Relaxed structures: Si0.875Sn0.125/Si0.28125Ge0.71875 on Ge(001)

Each layer is strained to the substrate's lattice, and an alloy is one quasirandom cell.

A superlattice of the two layers (Ge33Si58Sn5), relaxed in r2SCAN:
96
Lattice="7.9903 0 0 0 7.9903 0 0 0 33.097" pbc="T T T"
Si 4.01 3.983 0.722
Si 7.98 4.042 0.671
Si -0.001 7.929 0.7
Si 4.002 0.001 0.772
Si 1.979 4.02 1.977
Si 6.018 4.002 2.048
Si 1.976 7.952 2.042
Si 6.022 7.969 2.066
Si 1.874 2.021 3.237
Si 6.122 1.993 3.347
Si 2.007 5.95 3.385
Si 5.989 5.982 3.43
Si 0.061 2.014 4.723
Sn 3.944 2.01 4.718
Si 0.028 5.963 4.716
Si 3.972 5.955 4.779
Si 0.141 7.97 5.991
Si 0.033 4.005 6.096
Si 3.845 7.879 6.133
Si 3.978 4.076 6.236
Sn 6.029 0.068 7.433
Si 6.04 3.939 7.437
Si 1.963 4.028 7.539
Si 1.948 7.947 7.53
Si 1.884 1.997 8.808
Si 6.122 2.127 8.904
Si 1.969 5.985 8.949
Sn 5.998 5.886 9.063
Si 0.035 2.029 10.303
Sn 3.976 2.027 10.309
Si 0.141 5.982 10.421
Si 3.841 5.972 10.437
Si 0.027 0.005 11.664
Si 0.057 4.005 11.707
Si 3.942 4.089 11.846
Si 3.968 7.903 11.782
Si 6.037 4.037 13.041
Si 6.025 7.952 13.018
Si 1.952 4.003 13.141
Si 1.963 7.987 13.074
Si 6.103 1.989 14.287
Si 1.885 1.981 14.375
Si 6.024 6.004 14.432
Si 1.965 6.013 14.453
Si 7.967 1.959 15.744
Sn 4.017 2.01 15.775
Si 3.995 5.989 15.758
Si 7.987 6.035 15.793
Si 7.98 0.01 17.15
Ge 7.981 3.988 17.092
Si 3.998 4.125 17.198
Ge 3.999 7.87 17.252
Si 1.948 0.008 18.541
Ge 1.996 3.996 18.535
Ge 5.99 4.03 18.54
Si 6.038 7.968 18.539
Si 1.998 1.975 19.883
Ge 5.987 1.97 19.898
Ge 1.934 6.025 19.939
Ge 6.053 6.032 19.966
Ge 0.031 1.991 21.293
Ge 3.959 1.982 21.297
Ge 3.985 6.012 21.306
Si 0.008 6.004 21.366
Ge 0.007 4.015 22.705
Ge 3.988 4 22.711
Ge 0.033 7.974 22.743
Ge 3.96 7.988 22.747
Ge 1.992 4.008 24.137
Ge 5.998 4.004 24.13
Si 2 7.982 24.139
Ge 5.988 7.985 24.133
Ge 1.997 1.968 25.506
Ge 5.994 1.995 25.532
Ge 1.998 6.027 25.558
Ge 5.992 5.998 25.584
Ge 0.008 1.96 26.938
Ge 3.988 2.013 26.936
Si 0.011 6.03 26.946
Si 3.984 5.98 26.946
Ge 0.015 4.019 28.284
Si 3.983 4.019 28.283
Si 0.008 7.967 28.332
Ge 3.989 7.966 28.335
Si 1.973 0.012 29.696
Ge 2.027 3.975 29.698
Ge 5.966 4.003 29.654
Si 6.019 7.98 29.658
Ge 5.995 1.964 31.037
Si 1.998 1.965 31.055
Ge 1.984 6.019 31.082
Ge 6.01 6.023 31.055
Si 7.98 5.994 32.431
Ge 0.022 1.985 32.455
Ge 3.977 1.972 32.455
Ge 4.01 6.007 32.491
